Relaxed structures: R-3m PdCoO2(0001) on Fm-3m Pd(111)

1 cell of PdCoO2(0001) on 1 of Pd(111), with [11-20] along [10-1]; the film is strained by −2.2% and −2.2% in the plane and +1.1% along its normal. The learned potential PET-MAD placed the film on the substrate, for up to three pairs of terminations. DFT then relaxed up to 6 Å on each side of the interface, with the rest of the substrate held and the rest of the film rigid, and the same atoms of each slab alone.

The interface (2 Co, 4 O and 8 Pd atoms), relaxed in r2SCAN+rVV10:
14
Lattice="2.7557 0 0 -1.3779 2.3866 0 0 0 38.4" pbc="T T F"
Pd 1.381 0.795 7.558
Pd 0.001 1.588 9.813
Pd 0 0 12.04
Pd 1.371 0.805 14.274
Pd 0.003 1.6 16.508
Pd 0.005 0.007 18.748
Pd 1.371 0.801 20.992
O 1.379 0.798 23.049
Co 0.001 0.002 24.029
O 0.001 1.593 25.017
Pd 0.001 1.595 27.017
O 0.001 1.6 28.979
Co 1.378 0.805 29.993
O 0.001 0.01 30.885

The strained slab of R-3m PdCoO2(0001) alone (2 Co, 4 O and 2 Pd atoms), relaxed in r2SCAN+rVV10:
8
Lattice="2.7557 0 0 -1.3779 2.3866 0 0 0 23.04" pbc="T T F"
Pd 1.387 0.807 6.556
O 1.379 0.798 8.626
Co 0.001 0.002 9.608
O 0.001 1.593 10.597
Pd -0.001 1.593 12.598
O -0.001 1.598 14.56
Co 1.376 0.803 15.574
O -0.001 0.008 16.466

The interface (2 Co, 4 O and 8 Pd atoms), relaxed in r2SCAN+rVV10:
14
Lattice="2.7557 0 0 -1.3779 2.3866 0 0 0 38.4" pbc="T T F"
Pd 1.381 0.795 7.6
Pd 0.001 1.588 9.856
Pd 0 0 12.083
Pd 1.379 0.792 14.317
Pd -0.003 1.584 16.549
Pd 1.369 2.373 18.79
O 1.368 2.371 20.851
Co -0.01 1.575 21.831
O 1.368 0.779 22.819
Pd 1.365 0.778 24.811
O 1.362 0.777 26.805
Co 1.361 2.368 27.79
O -0.015 1.574 28.753
Pd -0.002 1.586 30.837

The strained slab of R-3m PdCoO2(0001) alone (2 Co, 4 O and 2 Pd atoms), relaxed in r2SCAN+rVV10:
8
Lattice="2.7557 0 0 -1.3779 2.3866 0 0 0 23.04" pbc="T T F"
O 1.366 2.362 6.529
Co -0.012 1.567 7.433
O 1.366 0.771 8.45
Pd 1.364 0.772 10.431
O 1.362 0.771 12.435
Co 1.361 2.362 13.421
O -0.016 1.568 14.383
Pd -0.003 1.579 16.467
